Relaxed structures from a DFT study of Si on As's site at the intrinsic stacking fault on (111) in AlAs (F-43m)

They can include metastable forms and reference structures, such as a clean host or a free molecule. Learned potentials proposed many of the starting structures, and made any amorphous part.

A guest at one site (Al96As95Si, charge -1), relaxed in r2SCAN:
192
Lattice="12.0466 -6.9551 0 0 13.9102 0 0 0 26.2534" pbc="T T T"
As 6.021 -3.476 2.444
As 10.039 -3.478 2.445
As 0 0 2.445
As 4.016 0 2.445
As 8.032 0 2.448
As 2.009 3.477 2.445
As 6.027 3.479 2.444
As 10.04 3.477 2.445
As 0 6.951 2.444
As 4.016 6.955 2.448
As 8.032 6.955 2.445
As 2.008 10.432 2.445
Al 8.028 -4.635 3.266
Al 2.009 -1.16 3.27
Al 6.023 -1.159 3.271
Al 10.039 -1.161 3.271
Al 0.001 2.318 3.27
Al 4.019 2.32 3.266
Al 8.033 2.319 3.271
Al 2.008 5.794 3.271
Al 6.025 5.796 3.271
Al 10.039 5.795 3.27
Al 0.001 9.269 3.266
Al 4.015 9.274 3.271
As 8.027 -4.635 5.718
As 2.007 -1.159 5.723
As 6.022 -1.158 5.727
As 10.039 -1.162 5.727
As 0 2.316 5.723
As 4.02 2.321 5.718
As 8.033 2.319 5.727
As 2.008 5.793 5.727
As 6.026 5.797 5.727
As 10.041 5.796 5.723
As 0 9.268 5.718
As 4.014 9.274 5.727
Al 10.034 -5.793 6.548
Al 2.014 1.162 6.548
Al 0.001 11.585 6.548
Al 4.012 -2.316 6.554
Al 8.029 -2.319 6.551
Al 6.024 1.161 6.551
Al 10.041 1.157 6.551
Al 0 4.632 6.554
Al 4.018 4.636 6.551
Al 8.036 4.639 6.554
Al 2.006 8.112 6.551
Al 6.023 8.116 6.551
As 10.043 -5.799 8.988
As 4.01 -2.316 9.008
As 8.031 -2.32 9.005
As 2.004 1.156 8.988
As 6.023 1.16 9.005
As 10.04 1.159 9.005
As 0 4.63 9.008
As 4.016 4.635 9.005
As 8.037 4.64 9.008
As 2.007 8.115 9.005
As 6.025 8.115 9.005
As 0 11.596 8.988
Al 6.019 -3.475 9.832
Al 10.037 -3.491 9.838
Al 4.006 0.008 9.837
Al 8.032 0 9.83
Al 2.01 3.464 9.837
Al 6.028 3.48 9.832
Al 10.052 3.482 9.838
Al 0 6.95 9.832
Al 4.016 6.955 9.83
Al 8.042 6.963 9.838
Al 1.996 10.437 9.838
Al 0 0 9.886
As 6.019 -3.475 12.298
As 10.025 -3.478 12.301
Si 0 0 12.296
As 4.023 0.011 12.3
As 8.032 0 12.294
As 2.022 3.478 12.3
As 6.028 3.48 12.298
As 10.046 3.465 12.3
As 0 6.949 12.298
As 4.016 6.955 12.294
As 8.024 6.967 12.301
As 2.002 10.42 12.301
Al 10.086 -5.824 13.101
Al 4.004 -2.312 13.104
Al 8.031 -2.316 13.111
Al 1.961 1.132 13.1
Al 6.026 1.157 13.111
Al 10.037 1.157 13.111
Al 0 4.622 13.104
Al 4.016 4.639 13.111
Al 8.043 4.643 13.104
Al 2.01 8.113 13.111
Al 6.021 8.113 13.111
Al 0 11.646 13.1
As 10.03 -5.791 15.589
As 4.011 -2.316 15.581
As 8.03 -2.318 15.584
As 2.017 1.164 15.589
As 6.025 1.16 15.584
As 10.039 1.157 15.584
As 0 4.631 15.581
As 4.017 4.637 15.584
As 8.036 4.639 15.581
As 2.008 8.112 15.584
As 6.022 8.115 15.584
As 0 11.582 15.588
Al 6.019 -3.475 16.394
Al 10.037 -3.484 16.399
Al 0 0 16.38
Al 4.012 0.004 16.399
Al 8.032 0 16.397
Al 2.01 3.471 16.399
Al 6.029 3.48 16.394
Al 10.046 3.479 16.399
Al 0.001 6.949 16.394
Al 4.016 6.955 16.397
Al 8.036 6.959 16.399
Al 2.002 10.434 16.399
As 6.024 -3.478 18.86
As 10.04 -3.475 18.865
As 0 0 18.854
As 4.018 -0.002 18.865
As 8.031 0 18.863
As 2.008 3.48 18.865
As 6.023 3.477 18.86
As 10.036 3.476 18.865
As 0 6.955 18.86
As 4.016 6.955 18.863
As 8.029 6.953 18.865
As 2.011 10.431 18.865
Al 8.033 -4.638 19.676
Al 2.005 -1.158 19.676
Al 6.024 -1.161 19.679
Al 10.04 -1.158 19.679
Al 0 2.315 19.676
Al 4.015 2.318 19.676
Al 8.03 2.318 19.679
Al 2.008 5.797 19.679
Al 6.023 5.795 19.679
Al 10.042 5.797 19.675
Al 0 9.274 19.676
Al 4.017 9.273 19.679
As 8.031 -4.637 22.141
As 2.008 -1.159 22.14
As 6.025 -1.16 22.142
As 10.039 -1.158 22.142
As 0 2.318 22.14
As 4.016 2.318 22.141
As 8.031 2.318 22.142
As 2.008 5.797 22.142
As 6.023 5.795 22.142
As 10.04 5.796 22.14
As 0 9.273 22.141
As 4.017 9.273 22.142
Al 10.04 -5.796 22.959
Al 4.015 -2.318 22.959
Al 8.032 -2.319 22.961
Al 2.008 1.159 22.959
Al 6.023 1.159 22.961
Al 10.039 1.16 22.961
Al 0 4.636 22.959
Al 4.015 4.636 22.961
Al 8.032 4.637 22.959
Al 2.008 8.115 22.961
Al 6.024 8.114 22.961
Al 0 11.592 22.959
As 10.039 -5.796 25.42
As 4.015 -2.318 25.419
As 8.031 -2.319 25.421
As 2.008 1.159 25.42
As 6.024 1.159 25.421
As 10.039 1.159 25.421
As 0 4.635 25.419
As 4.016 4.637 25.421
As 8.032 4.637 25.419
As 2.008 8.114 25.421
As 6.024 8.114 25.421
As 0 11.591 25.42
Al 6.022 -3.477 26.241
Al 10.039 -3.478 26.241
Al 0.001 0 26.242
Al 4.016 0 26.241
Al 8.032 0 26.243
Al 2.008 3.477 26.241
Al 6.025 3.478 26.241
Al 10.039 3.477 26.241
Al 0.001 6.953 26.241
Al 4.016 6.955 26.243
Al 8.032 6.955 26.241
Al 2.008 10.432 26.241

A guest at one site (Al96As95Si, charge -1), relaxed in r2SCAN:
192
Lattice="12.0466 -6.9551 0 0 13.9102 0 0 0 26.2534" pbc="T T T"
As 6.023 -3.478 2.444
As 10.039 -3.478 2.447
As 0 0 2.445
As 4.016 0 2.445
As 8.031 0 2.444
As 2.008 3.478 2.445
As 6.023 3.477 2.447
As 10.04 3.477 2.444
As 0 6.955 2.444
As 4.016 6.955 2.444
As 8.031 6.956 2.444
As 2.008 10.433 2.447
Al 8.031 -4.636 3.266
Al 2.008 -1.159 3.267
Al 6.024 -1.159 3.267
Al 10.038 -1.159 3.266
Al 0.001 2.318 3.267
Al 4.016 2.318 3.268
Al 8.032 2.319 3.266
Al 2.008 5.796 3.266
Al 6.024 5.796 3.266
Al 10.039 5.796 3.267
Al 0 9.273 3.266
Al 4.016 9.273 3.266
As 8.03 -4.636 5.723
As 2.008 -1.159 5.724
As 6.023 -1.159 5.724
As 10.038 -1.158 5.723
As 0.001 2.318 5.724
As 4.015 2.318 5.724
As 8.033 2.319 5.723
As 2.008 5.796 5.724
As 6.025 5.797 5.723
As 10.039 5.796 5.724
As 0 9.272 5.723
As 4.016 9.272 5.723
Al 10.038 -5.794 6.546
Al 8.031 -2.318 6.549
Al 12.045 -2.318 6.546
Al 6.025 1.161 6.546
Al 10.039 1.159 6.549
Al 4.018 4.637 6.546
Al 8.032 4.637 6.549
Al 2.008 8.114 6.549
Al 6.024 8.114 6.549
Al 0.001 11.59 6.546
Al 4.015 11.59 6.546
Al 2.008 1.159 6.551
As 10.037 -5.795 8.998
As 8.032 -2.319 9.004
As 12.045 -2.317 8.998
As 2.008 1.159 9.001
As 6.026 1.161 8.998
As 10.039 1.159 9.004
As 4.018 4.638 8.998
As 8.031 4.636 9.004
As 2.008 8.115 9.004
As 6.024 8.114 9.004
As 0 11.589 8.998
As 4.016 11.589 8.998
Al 6.023 -3.477 9.835
Al 10.041 -3.478 9.837
Al 4.02 -0.002 9.832
Al 8.03 0 9.835
Al 2.008 3.482 9.832
Al 6.022 3.477 9.837
Al 10.04 3.478 9.835
Al 0.001 6.954 9.835
Al 4.016 6.954 9.835
Al 8.032 6.955 9.835
Al 12.043 6.953 9.831
Al 2.008 10.434 9.837
As 6.023 -3.477 12.296
As 10.044 -3.481 12.299
As 0.004 0.002 12.279
As 4.011 0.003 12.279
As 8.03 0 12.296
As 2.008 3.472 12.279
As 6.018 3.475 12.299
As 10.04 3.478 12.297
As 0 6.954 12.297
As 4.015 6.954 12.296
As 8.032 6.955 12.297
As 2.008 10.439 12.299
Al 4.018 -2.305 13.129
Al 8.035 -2.321 13.122
Al 6.013 1.151 13.129
Al 10.039 1.159 13.123
Al 0.012 4.632 13.129
Al 4.003 4.632 13.129
Al 8.027 4.634 13.122
Al 12.045 4.65 13.129
Al 2.008 8.119 13.122
Al 6.024 8.114 13.123
Al 10.049 8.106 13.129
Al 2.007 1.159 13.18
As 4.03 -2.318 15.592
As 8.036 -2.321 15.588
As 6.03 1.147 15.592
Si 2.008 1.159 15.59
As 10.039 1.159 15.588
As 0.007 4.649 15.592
As 4.009 4.649 15.592
As 8.027 4.634 15.588
As 12.033 4.637 15.592
As 2.008 8.119 15.588
As 6.024 8.114 15.588
As 10.032 8.102 15.592
Al 6.024 -3.479 16.396
Al 10.051 -3.484 16.387
Al 0.048 0.027 16.387
Al 3.969 0.027 16.387
Al 8.033 0 16.396
Al 2.008 3.423 16.386
Al 6.012 3.471 16.387
Al 10.039 3.476 16.396
Al -0.001 6.956 16.396
Al 4.017 6.956 16.396
Al 8.03 6.955 16.396
Al 2.008 10.446 16.387
As 6.028 -3.477 18.862
As 10.045 -3.481 18.856
As 4.028 -0.007 18.866
As 8.033 -0.004 18.862
As 2.008 3.492 18.866
As 6.018 3.474 18.856
As 10.035 3.478 18.862
As 12.034 6.948 18.867
As 0.002 6.958 18.862
As 4.013 6.958 18.862
As 8.03 6.951 18.862
As 2.008 10.439 18.856
Al 8.036 -4.638 19.671
Al 6.022 -1.158 19.683
Al 10.042 -1.162 19.671
Al 2.008 -1.147 19.67
Al 0.011 2.312 19.67
Al 4.005 2.312 19.67
Al 8.027 2.317 19.671
Al 2.008 5.794 19.683
Al 6.02 5.793 19.671
Al 10.04 5.797 19.683
Al 0.001 9.278 19.671
Al 4.015 9.278 19.671
As 8.033 -4.638 22.138
As 2.008 -1.16 22.139
As 6.029 -1.162 22.148
As 10.041 -1.16 22.138
As 0 2.318 22.139
As 4.016 2.319 22.139
As 8.029 2.317 22.138
As 2.008 5.802 22.148
As 6.021 5.795 22.138
As 10.033 5.793 22.148
As 0 9.276 22.138
As 4.016 9.276 22.138
Al 10.041 -5.797 22.957
Al 4.015 -2.316 22.957
Al 8.035 -2.321 22.959
Al 2.008 1.159 22.955
Al 6.022 1.158 22.957
Al 10.039 1.159 22.953
Al 0.002 4.635 22.957
Al 4.014 4.636 22.957
Al 8.027 4.634 22.959
Al 2.008 8.119 22.959
Al 6.024 8.114 22.953
Al 0 11.594 22.957
As 10.039 -5.796 25.42
As 4.016 -2.318 25.42
As 8.034 -2.32 25.422
As 2.008 1.159 25.419
As 6.024 1.159 25.42
As 10.039 1.159 25.417
As 0 4.637 25.42
As 4.016 4.637 25.42
As 8.029 4.635 25.422
As 2.008 8.117 25.422
As 6.024 8.114 25.417
As 0 11.592 25.42
Al 6.024 -3.478 26.237
Al 10.041 -3.478 26.24
Al 0 0 26.238
Al 4.016 0 26.238
Al 8.032 0 26.237
Al 2.008 3.477 26.238
Al 6.022 3.477 26.24
Al 10.039 3.477 26.237
Al 0 6.955 26.237
Al 4.016 6.955 26.237
Al 8.031 6.955 26.237
Al 2.008 10.434 26.24

A guest at one site (Al96As95Si, charge -1), relaxed in r2SCAN:
192
Lattice="12.0466 -6.9551 0 0 13.9102 0 0 0 26.2534" pbc="T T T"
As 6.022 -3.476 2.448
As 10.035 -3.475 2.439
As 0.002 0.001 2.446
As 4.014 0.001 2.446
As 8.029 0.001 2.449
As 2.008 3.476 2.446
As 6.028 3.48 2.439
As 10.041 3.479 2.449
As 0 6.953 2.448
As 4.016 6.953 2.449
As 8.033 6.956 2.449
As 2.008 10.428 2.439
Al 8.031 -4.634 3.272
Al 12.041 -4.633 3.271
Al 6.02 -1.157 3.276
Al 10.037 -1.16 3.272
Al 4.022 2.322 3.272
Al 8.032 2.321 3.272
Al 2.008 5.792 3.276
Al 6.026 5.795 3.272
Al 10.043 5.798 3.276
Al 0.002 9.272 3.272
Al 4.014 9.272 3.272
Al 2.008 12.744 3.271
As 8.032 -4.636 5.726
As 2.008 -1.155 5.713
As 6.018 -1.156 5.731
As 10.039 -1.16 5.727
As 0.003 2.317 5.713
As 4.012 2.316 5.713
As 8.03 2.319 5.727
As 2.008 5.79 5.731
As 6.024 5.795 5.727
As 10.044 5.799 5.731
As 0.001 9.274 5.727
As 4.015 9.274 5.727
Al 8.027 -2.316 6.548
Al 10.039 1.159 6.545
Al 8.035 4.639 6.548
Al 2.008 8.11 6.548
Al 6.024 8.114 6.545
Al 10.048 -5.788 6.554
Al 12.044 -2.33 6.554
Al 2.008 1.159 6.603
Al 6.014 1.168 6.554
Al 4.018 4.625 6.554
Al 0.012 11.596 6.554
Al 4.004 11.596 6.554
As 4.027 -2.32 9.009
As 8.034 -2.32 9.006
Si 2.008 1.159 9.004
As 6.031 1.15 9.009
As 10.039 1.159 9.002
As 0.004 4.648 9.009
As 4.012 4.648 9.009
As 8.028 4.635 9.006
As 12.035 4.635 9.009
As 2.008 8.118 9.006
As 6.024 8.115 9.002
As 10.031 8.106 9.009
Al 10.049 -3.483 9.815
Al 0.047 0.027 9.804
Al 3.97 0.027 9.805
Al 8.033 0.002 9.819
Al 12.044 0.001 9.819
Al 2.008 3.424 9.805
Al 6.014 3.472 9.815
Al 10.04 3.475 9.819
Al 4.019 6.956 9.819
Al 8.03 6.957 9.819
Al 2.008 10.444 9.815
Al 6.023 10.431 9.819
As 6.025 -3.478 12.292
As 10.043 -3.48 12.291
As 4.024 -0.005 12.295
As 8.032 0 12.292
As 2.008 3.488 12.294
As 6.019 3.475 12.291
As 10.038 3.477 12.292
As 0 6.957 12.292
As 4.016 6.957 12.292
As 8.03 6.955 12.292
As 12.038 6.95 12.294
As 2.008 10.437 12.291
Al 4.018 -2.312 13.114
Al 8.035 -2.321 13.109
Al 2.008 1.159 13.093
Al 6.019 1.154 13.114
Al 10.039 1.159 13.112
Al 0.007 4.635 13.114
Al 4.009 4.635 13.114
Al 8.027 4.634 13.109
Al 12.045 4.643 13.114
Al 2.008 8.119 13.109
Al 6.023 8.114 13.112
Al 10.044 8.109 13.114
As 10.037 -5.794 15.588
As 8.031 -2.318 15.583
As 12.044 -2.317 15.588
As 2.008 1.159 15.575
As 6.025 1.161 15.588
As 10.039 1.159 15.585
As 4.018 4.638 15.588
As 8.032 4.637 15.583
As 2.008 8.114 15.583
As 6.024 8.115 15.585
As 0.001 11.59 15.588
As 4.015 11.59 15.588
Al 6.023 -3.477 16.4
Al 10.038 -3.477 16.402
Al 0.003 0.002 16.395
Al 4.013 0.002 16.396
Al 8.031 0.001 16.4
Al 2.008 3.474 16.395
Al 6.025 3.479 16.402
Al 10.04 3.478 16.4
Al 0 6.955 16.4
Al 4.016 6.955 16.4
Al 8.032 6.956 16.4
Al 2.008 10.431 16.402
As 6.024 -3.478 18.863
As 10.039 -3.477 18.865
As 0.001 0 18.86
As 4.015 0 18.86
As 8.032 0 18.863
As 2.008 3.477 18.86
As 6.024 3.478 18.865
As 10.038 3.477 18.863
As 0 6.956 18.863
As 4.016 6.956 18.863
As 8.031 6.955 18.863
As 2.008 10.432 18.865
Al 8.031 -4.637 19.682
Al 2.008 -1.158 19.68
Al 6.023 -1.158 19.679
Al 10.039 -1.159 19.682
Al 0.001 2.318 19.68
Al 4.015 2.318 19.68
Al 8.031 2.318 19.682
Al 2.008 5.795 19.679
Al 6.023 5.796 19.682
Al 10.04 5.797 19.679
Al 0 9.274 19.682
Al 4.016 9.274 19.682
As 8.031 -4.637 22.143
As 2.008 -1.159 22.141
As 6.023 -1.158 22.14
As 10.039 -1.159 22.143
As 0 2.318 22.141
As 4.016 2.318 22.141
As 8.032 2.318 22.143
As 2.008 5.795 22.14
As 6.024 5.797 22.143
As 10.04 5.797 22.14
As 0 9.273 22.143
As 4.016 9.273 22.143
Al 10.039 -5.796 22.963
Al 4.016 -2.318 22.963
Al 8.03 -2.317 22.962
Al 2.008 1.159 22.964
Al 6.023 1.159 22.963
Al 10.039 1.159 22.965
Al 0 4.637 22.963
Al 4.016 4.637 22.963
Al 8.033 4.638 22.962
Al 2.008 8.113 22.962
Al 6.024 8.115 22.965
Al 0 11.592 22.963
As 10.039 -5.795 25.42
As 4.015 -2.318 25.42
As 8.028 -2.317 25.419
As 2.008 1.159 25.421
As 6.023 1.16 25.42
As 10.039 1.159 25.423
As 0 4.637 25.42
As 4.016 4.637 25.42
As 8.034 4.639 25.419
As 2.008 8.111 25.419
As 6.024 8.114 25.423
As 0.001 11.592 25.42
Al 6.022 -3.477 26.246
Al 10.036 -3.476 26.241
Al 0 0 26.246
Al 4.016 0 26.246
Al 8.03 0.001 26.246
Al 2.008 3.478 26.246
Al 6.027 3.479 26.24
Al 10.04 3.478 26.246
Al 0 6.954 26.246
Al 4.016 6.954 26.246
Al 8.033 6.956 26.246
Al 2.008 10.429 26.241

A guest at one site (Al96As95Si, charge -1), relaxed in r2SCAN:
192
Lattice="12.0466 -6.9551 0 0 13.9102 0 0 0 26.2534" pbc="T T T"
Al 0 0.001 0.045
As 6.026 -3.478 2.448
Si 0 0.001 2.446
As 8.031 0.001 2.446
As 6.02 3.477 2.448
As 0 6.959 2.448
As 4.015 6.956 2.446
As 10.043 -3.466 2.452
As 4.023 -0.008 2.452
As 2.003 3.489 2.452
As 10.027 3.477 2.452
As 8.024 6.947 2.452
As 2.019 10.432 2.452
Al 1.961 -1.131 3.242
Al 0 2.265 3.242
Al 10.086 5.824 3.242
Al 8.041 -4.641 3.251
Al 6.025 -1.157 3.256
Al 10.037 -1.158 3.256
Al 4.006 2.314 3.251
Al 8.032 2.318 3.256
Al 2.01 5.797 3.256
Al 6.022 5.799 3.256
Al 0 9.285 3.251
Al 4.015 9.273 3.256
As 8.036 -4.639 5.719
As 2.02 -1.165 5.724
As 6.025 -1.161 5.723
As 10.041 -1.155 5.723
As 0 2.333 5.724
As 4.01 2.316 5.719
As 8.028 2.32 5.723
As 2.006 5.8 5.723
As 6.022 5.794 5.723
As 10.027 5.79 5.724
As 0 9.28 5.719
As 4.019 9.275 5.723
Al 10.05 -5.801 6.53
Al 4.014 -2.316 6.543
Al 8.034 -2.32 6.533
Al 1.997 1.154 6.53
Al 6.02 1.159 6.533
Al 10.04 1.164 6.533
Al 0 4.635 6.543
Al 4.013 4.635 6.533
Al 8.033 4.639 6.543
Al 2.007 8.119 6.533
Al 6.027 8.114 6.533
Al 0 11.606 6.53
As 10.039 -5.795 8.998
As 4.021 -2.32 9.007
As 8.033 -2.318 8.999
As 2.008 1.16 8.998
As 6.022 1.159 8.999
As 10.039 1.162 8.999
As 0 4.644 9.007
As 4.014 4.637 8.999
As 8.026 4.635 9.007
As 2.008 8.117 8.999
As 6.025 8.114 8.999
As 0 11.593 8.998
Al 6.027 -3.479 9.826
Al 10.041 -3.478 9.823
Al 0 0.001 9.821
Al 4.014 0 9.823
Al 8.031 0.001 9.821
Al 2.006 3.477 9.823
Al 6.02 3.477 9.826
Al 10.039 3.481 9.823
Al 0 6.96 9.826
Al 4.016 6.956 9.821
Al 8.033 6.955 9.823
Al 2.008 10.436 9.823
As 6.025 -3.478 12.296
As 10.039 -3.477 12.293
As 0 0.001 12.293
As 4.015 0.001 12.293
As 8.031 0.001 12.292
As 2.008 3.478 12.294
As 6.021 3.477 12.296
As 10.039 3.478 12.293
As 0 6.958 12.296
As 4.015 6.956 12.292
As 8.031 6.956 12.293
As 2.008 10.434 12.293
Al 10.039 -5.795 13.118
Al 4.016 -2.318 13.117
Al 8.032 -2.317 13.119
Al 2.007 1.16 13.118
Al 6.023 1.159 13.119
Al 10.038 1.161 13.119
Al 0 4.638 13.117
Al 4.014 4.638 13.119
Al 8.031 4.637 13.117
Al 2.008 8.116 13.119
Al 6.023 8.114 13.119
Al 0 11.593 13.118
As 10.039 -5.795 15.586
As 4.015 -2.317 15.584
As 8.031 -2.317 15.587
As 2.008 1.16 15.586
As 6.024 1.16 15.587
As 10.038 1.16 15.587
As 0 4.637 15.584
As 4.016 4.638 15.587
As 8.032 4.638 15.584
As 2.008 8.115 15.587
As 6.023 8.115 15.587
As 0 11.593 15.586
Al 6.022 -3.476 16.405
Al 10.039 -3.477 16.406
Al 0 0.001 16.407
Al 4.016 0.001 16.406
Al 8.031 0.001 16.409
Al 2.008 3.479 16.406
Al 6.025 3.479 16.405
Al 10.039 3.479 16.406
Al 0 6.955 16.405
Al 4.016 6.956 16.409
Al 8.031 6.956 16.406
Al 2.008 10.434 16.406
As 6.02 -3.475 18.862
As 10.038 -3.477 18.863
As 0 0.001 18.864
As 4.015 0.001 18.863
As 8.031 0.001 18.866
As 2.008 3.478 18.863
As 6.026 3.48 18.862
As 10.039 3.478 18.863
As 0 6.953 18.862
As 4.015 6.956 18.866
As 8.031 6.956 18.863
As 2.007 10.433 18.863
Al 8.028 -4.634 19.683
Al 2.008 -1.158 19.689
Al 6.022 -1.158 19.689
Al 10.039 -1.16 19.689
Al 0 2.32 19.689
Al 4.019 2.321 19.683
Al 8.032 2.32 19.689
Al 2.008 5.795 19.689
Al 6.025 5.798 19.689
Al 10.039 5.797 19.689
Al 0 9.271 19.683
Al 4.014 9.275 19.689
As 8.027 -4.633 22.136
As 2.006 -1.157 22.142
As 6.021 -1.157 22.145
As 10.039 -1.161 22.144
As 0 2.318 22.142
As 4.02 2.322 22.136
As 8.033 2.321 22.144
As 2.008 5.795 22.145
As 6.025 5.798 22.144
As 10.04 5.798 22.142
As 0 9.269 22.136
As 4.014 9.276 22.144
Al 10.033 -5.792 22.967
Al 4.012 -2.315 22.972
Al 8.029 -2.318 22.968
Al 2.014 1.164 22.967
Al 6.024 1.162 22.968
Al 10.041 1.159 22.968
Al 0 4.633 22.972
Al 4.018 4.637 22.968
Al 8.035 4.64 22.972
Al 2.006 8.114 22.968
Al 6.023 8.117 22.968
Al 0 11.586 22.967
As 10.042 -5.797 25.408
As 4.01 -2.314 25.426
As 8.031 -2.318 25.422
As 2.005 1.158 25.408
As 6.022 1.161 25.422
As 10.04 1.161 25.423
As 0 4.632 25.426
As 4.016 4.637 25.423
As 8.036 4.641 25.426
As 2.007 8.116 25.422
As 6.024 8.116 25.423
As 0 11.597 25.409
Al 6.019 -3.474 26.243
Al 10.037 -3.489 26.25
Al 4.006 0.009 26.25
Al 8.031 0.001 26.242
Al 2.01 3.467 26.25
Al 6.028 3.481 26.243
Al 10.051 3.483 26.25
Al 0 6.951 26.243
Al 4.016 6.956 26.242
Al 8.04 6.964 26.25
Al 1.996 10.438 26.25

A guest at one site (Al96As95Si, charge -1), relaxed in r2SCAN:
192
Lattice="12.0466 -6.9551 0 0 13.9102 0 0 0 26.2534" pbc="T T T"
As 6.027 -3.477 2.444
As 10.044 -3.48 2.44
As 4.028 -0.006 2.445
As 8.033 -0.003 2.444
As 2.008 3.492 2.445
As 6.018 3.475 2.44
As 10.035 3.478 2.444
As 12.035 6.949 2.446
As 0.002 6.959 2.444
As 4.014 6.959 2.444
As 8.03 6.952 2.444
As 2.008 10.439 2.44
Al 8.035 -4.637 3.254
Al 6.021 -1.157 3.265
Al 10.042 -1.161 3.254
Al 2.008 -1.146 3.251
Al 0.011 2.312 3.251
Al 4.005 2.312 3.251
Al 8.027 2.318 3.254
Al 2.008 5.794 3.265
Al 6.021 5.794 3.254
Al 10.041 5.798 3.265
Al 0.001 9.278 3.254
Al 4.015 9.278 3.254
As 8.033 -4.637 5.721
As 2.008 -1.159 5.721
As 6.029 -1.162 5.73
As 10.041 -1.16 5.721
As 0 2.319 5.721
As 4.016 2.319 5.721
As 8.029 2.318 5.721
As 2.008 5.803 5.729
As 6.022 5.795 5.721
As 10.034 5.793 5.73
As 0 9.276 5.721
As 4.016 9.276 5.721
Al 10.041 -5.796 6.538
Al 4.015 -2.316 6.538
Al 8.035 -2.32 6.541
Al 2.008 1.16 6.537
Al 6.021 1.159 6.538
Al 10.039 1.16 6.535
Al 0.002 4.636 6.538
Al 4.014 4.636 6.538
Al 8.028 4.635 6.541
Al 2.008 8.119 6.541
Al 6.024 8.115 6.535
Al 0.001 11.595 6.538
As 10.039 -5.795 9.001
As 4.016 -2.318 9.001
As 8.033 -2.319 9.003
As 2.008 1.16 9
As 6.024 1.16 9.001
As 10.039 1.16 8.998
As 0 4.637 9.001
As 4.016 4.637 9.001
As 8.029 4.636 9.003
As 2.008 8.117 9.003
As 6.024 8.115 8.998
As 0 11.592 9.001
Al 6.024 -3.477 9.825
Al 10.041 -3.478 9.828
Al 0.001 0.001 9.826
Al 4.016 0.001 9.826
Al 8.032 0.001 9.825
Al 2.008 3.478 9.826
Al 6.022 3.477 9.828
Al 10.039 3.478 9.825
Al 0 6.956 9.825
Al 4.016 6.956 9.825
Al 8.031 6.956 9.825
Al 2.008 10.435 9.828
As 6.023 -3.478 12.293
As 10.039 -3.477 12.295
As 0 0 12.294
As 4.016 0 12.294
As 8.032 0.001 12.293
As 2.008 3.478 12.294
As 6.023 3.478 12.295
As 10.039 3.477 12.293
As -0.001 6.956 12.293
As 4.016 6.956 12.293
As 8.031 6.956 12.293
As 2.008 10.433 12.295
Al 10.039 -5.796 13.121
Al 4.016 -2.318 13.121
Al 8.03 -2.317 13.12
Al 2.008 1.16 13.122
Al 6.023 1.159 13.121
Al 10.039 1.16 13.122
Al 0 4.637 13.121
Al 4.015 4.637 13.121
Al 8.032 4.638 13.12
Al 2.008 8.113 13.12
Al 6.023 8.115 13.122
Al 0 11.592 13.121
As 10.039 -5.795 15.586
As 4.015 -2.318 15.586
As 8.028 -2.316 15.584
As 2.008 1.16 15.586
As 6.023 1.16 15.586
As 10.039 1.16 15.588
As 0 4.637 15.586
As 4.016 4.637 15.586
As 8.034 4.639 15.584
As 2.008 8.111 15.584
As 6.023 8.115 15.588
As 0.001 11.592 15.586
Al 6.022 -3.476 16.411
Al 10.036 -3.475 16.405
Al 0 0 16.411
Al 4.016 0 16.411
Al 8.03 0.001 16.411
Al 2.008 3.478 16.411
Al 6.027 3.48 16.406
Al 10.04 3.479 16.411
Al 0 6.954 16.411
Al 4.016 6.954 16.411
Al 8.032 6.956 16.411
Al 2.008 10.43 16.406
As 6.022 -3.476 18.866
As 10.034 -3.474 18.857
As 0.002 0.001 18.863
As 4.014 0.001 18.863
As 8.029 0.001 18.866
As 2.008 3.476 18.863
As 6.028 3.481 18.857
As 10.041 3.479 18.866
As 0 6.953 18.866
As 4.016 6.953 18.866
As 8.033 6.957 18.866
As 2.008 10.428 18.857
Al 8.031 -4.634 19.69
Al 12.041 -4.633 19.689
Al 6.02 -1.157 19.693
Al 10.037 -1.159 19.69
Al 4.022 2.322 19.689
Al 8.032 2.321 19.69
Al 2.008 5.792 19.693
Al 6.026 5.796 19.69
Al 10.043 5.799 19.693
Al 0.002 9.272 19.69
Al 4.014 9.272 19.69
Al 2.008 12.744 19.689
As 8.032 -4.636 22.144
As 2.008 -1.155 22.13
As 6.018 -1.156 22.148
As 10.039 -1.16 22.144
As 0.003 2.317 22.13
As 4.012 2.317 22.13
As 8.03 2.319 22.144
As 2.008 5.791 22.147
As 6.023 5.795 22.144
As 10.044 5.799 22.147
As 0.001 9.274 22.144
As 4.015 9.275 22.144
Al 10.048 -5.787 22.971
Al 8.027 -2.315 22.964
Al 12.045 -2.33 22.971
Al 2.008 1.159 23.02
Al 6.014 1.168 22.971
Al 10.039 1.16 22.963
Al 4.018 4.625 22.971
Al 8.035 4.64 22.965
Al 2.008 8.11 22.965
Al 6.023 8.115 22.963
Al 0.012 11.596 22.971
Al 4.004 11.596 22.971
As 4.027 -2.319 25.427
As 8.034 -2.319 25.423
Si 2.008 1.16 25.421
As 6.031 1.151 25.427
As 10.039 1.16 25.421
As 0.004 4.648 25.427
As 4.011 4.648 25.427
As 8.028 4.636 25.423
As 12.035 4.636 25.427
As 2.008 8.118 25.423
As 6.024 8.115 25.421
As 10.032 8.106 25.427
Al 6.023 -3.479 26.231
Al 10.048 -3.483 26.225
Al 0.047 0.028 26.217
Al 3.969 0.028 26.217
Al 8.033 0.002 26.231
Al 12.045 0.001 26.231
Al 2.008 3.424 26.217
Al 6.014 3.473 26.225
Al 10.04 3.476 26.231
Al 4.018 6.956 26.231
Al 8.03 6.957 26.231
Al 2.008 10.444 26.225
